Relaxed structures from a DFT study of the gas-phase ligand exchange Rh(CH2CHCH2)(CO)2 + Al(CH3)3 → Rh(CH3)(CO)2 + Al(CH2CHCH2)(CH3)2

They can include metastable forms and fragments. Learned potentials proposed many of the starting structures.

The reactants' complex (1 Al, 8 C, 14 H, 2 O and 1 Rh atoms, singlet), relaxed in ωB97X-D3(BJ):
26
pbc="F F F"
Rh 0.21 1.491 -0.023
C 1.063 1.469 1.963
H 1.259 2.544 2.078
H 0.56 0.984 2.802
C 1.887 0.699 1.113
H 1.894 -0.389 1.23
C 2.358 1.256 -0.096
H 2.843 0.608 -0.829
H 2.647 2.315 -0.128
C -0.038 1.578 -1.917
O -0.149 1.648 -3.046
C -1.584 1.834 0.544
O -2.634 2.059 0.914
Al -0.658 -0.991 -0.311
C -2.315 -0.82 -1.369
H -3.108 -0.235 -0.872
H -2.165 -0.391 -2.374
H -2.73 -1.834 -1.524
C -0.903 -1.463 1.593
H -1.354 -2.471 1.647
H -1.598 -0.785 2.118
H 0.028 -1.507 2.184
C 0.893 -1.759 -1.266
H 0.65 -2.802 -1.543
H 1.119 -1.234 -2.21
H 1.825 -1.802 -0.678

An intermediate (1 Al, 8 C, 14 H, 2 O and 1 Rh atoms, singlet), relaxed in ωB97X-D3(BJ):
26
pbc="F F F"
Rh -1.281 -0.982 -0.532
C 1.315 -0.465 1.483
H 2.404 -0.543 1.385
H 0.987 0.025 2.408
C 0.585 -1.638 1.113
H 1.116 -2.355 0.473
C -0.752 -1.938 1.412
H -1.246 -1.37 2.207
H -1.076 -2.978 1.305
C -1.086 -2.642 -1.431
O -0.914 -3.635 -1.963
C -1.788 -0.063 -2.098
O -2.091 0.52 -3.027
Al 0.667 0.81 -0.017
C 0.909 2.681 0.536
H 0.433 3.381 -0.173
H 0.512 2.91 1.539
H 1.986 2.927 0.544
C 1.465 0.373 -1.767
H 1.494 -0.703 -2.002
H 0.944 0.876 -2.6
H 2.508 0.744 -1.782
C -1.595 0.83 0.568
H -2.612 0.435 0.767
H -1.147 0.99 1.562
H -1.734 1.811 0.092
